Relaxed structures from a DFT study of the reaction Si-H* + Ti(NMe2)4 → Si-Ti(NMe2)3* + HNMe2 (ligand exchange on a hydrogen-ended surface) on Si(100)-(2×1), with one H on each dimer atom

They can include metastable forms and reference structures, such as a clean host or a free molecule. Learned potentials proposed many of the starting structures, and made any amorphous part.

A slab (C6H41N3Si56Ti), relaxed in r2SCAN+rVV10 with the first 32 atoms held:
107
Lattice="10.8715 0 0 0 10.8715 0 0 0 30" pbc="T T F"
H 0.806 0.806 6.006
H 6.239 0.804 6
H 1.912 1.912 6.006
H 7.35 1.914 6
H 3.524 3.524 6.006
H 8.957 3.522 6
H 4.63 4.63 6.006
H 10.068 4.632 6
H 0.804 6.239 6
H 6.242 6.242 6.006
H 7.348 7.348 6.006
H 1.914 7.35 6
H 3.522 8.957 6
H 8.959 8.959 6.006
H 4.632 10.068 6
H 10.066 10.066 6.006
Si 0 0 6.928
Si 5.436 0 6.928
Si 2.718 2.718 6.928
Si 8.154 2.718 6.928
Si 0 5.436 6.928
Si 5.436 5.436 6.928
Si 2.718 8.154 6.928
Si 8.154 8.154 6.928
Si 4.077 1.359 8.287
Si 9.513 1.359 8.287
Si 1.359 4.077 8.287
Si 6.795 4.077 8.287
Si 4.077 6.795 8.287
Si 9.513 6.795 8.287
Si 1.359 9.513 8.287
Si 6.795 9.513 8.287
Si 8.131 0.026 9.644
Si 5.465 2.689 9.64
Si 10.848 2.741 9.645
Si 8.176 5.414 9.648
Si 2.695 5.459 9.64
Si 0.017 8.134 9.642
Si 5.412 8.177 9.644
Si 2.744 10.849 9.646
Si 1.355 1.355 10.918
Si 4.08 4.071 10.904
Si 6.797 6.803 10.923
Si 9.51 9.517 10.92
Si 6.8 1.361 11.089
Si 9.508 4.071 11.089
Si 1.353 6.795 11.073
Si 4.086 9.518 11.089
Si 10.866 0.001 12.241
Si 2.719 2.72 12.22
Si 5.44 5.424 12.219
Si 8.139 8.18 12.244
Si 8.164 2.703 12.505
Si 10.863 5.441 12.476
Si 2.706 8.157 12.467
Si 5.457 10.87 12.498
Si 4.006 1.438 13.708
Si 1.43 4.002 13.707
Si 6.72 4.151 13.73
Si 4.14 6.713 13.681
Si 9.433 6.891 13.708
Si 1.273 9.577 13.726
Si 9.571 1.236 13.757
Si 6.91 9.478 13.778
Si 2.223 0.499 14.919
Si 0.52 2.196 14.91
Si 4.906 3.239 14.927
Si 3.211 4.943 14.921
Si 7.631 5.976 14.913
Si 5.917 7.651 14.889
Si 10.332 8.682 14.943
Si 8.637 10.408 15.134
H 2.605 0.141 16.323
H 0.213 2.562 16.324
H 5.248 2.868 16.334
H 2.84 5.326 16.319
H 7.989 5.679 16.332
H 5.489 7.915 16.291
H 10.764 8.195 16.29
H 8.94 3.473 16.418
H 7.581 2.348 16.452
C 8.265 2.927 17.09
H 7.658 3.664 17.635
H 5.174 9.708 17.638
H 0.182 0.162 17.706
Ti 8.417 0.292 17.704
H 6.789 9.037 17.843
N 8.994 2.054 17.981
H 0.556 9.35 18.08
H 4.791 1.231 18.215
N 6.631 0.215 18.287
H 10.628 3.332 18.339
C 6.073 9.751 18.265
C 0.047 10.245 18.457
N 9.508 9.994 18.697
C 5.713 1.197 18.811
H 6.165 2.188 18.801
C 9.879 2.742 18.884
H 9.697 7.98 19.275
H 5.805 9.407 19.275
H 0.556 10.571 19.375
H 10.399 2.028 19.523
H 9.318 3.435 19.526
C 9.281 8.929 19.642
H 5.431 0.956 19.846
H 8.214 8.791 19.816
H 9.758 9.147 20.607
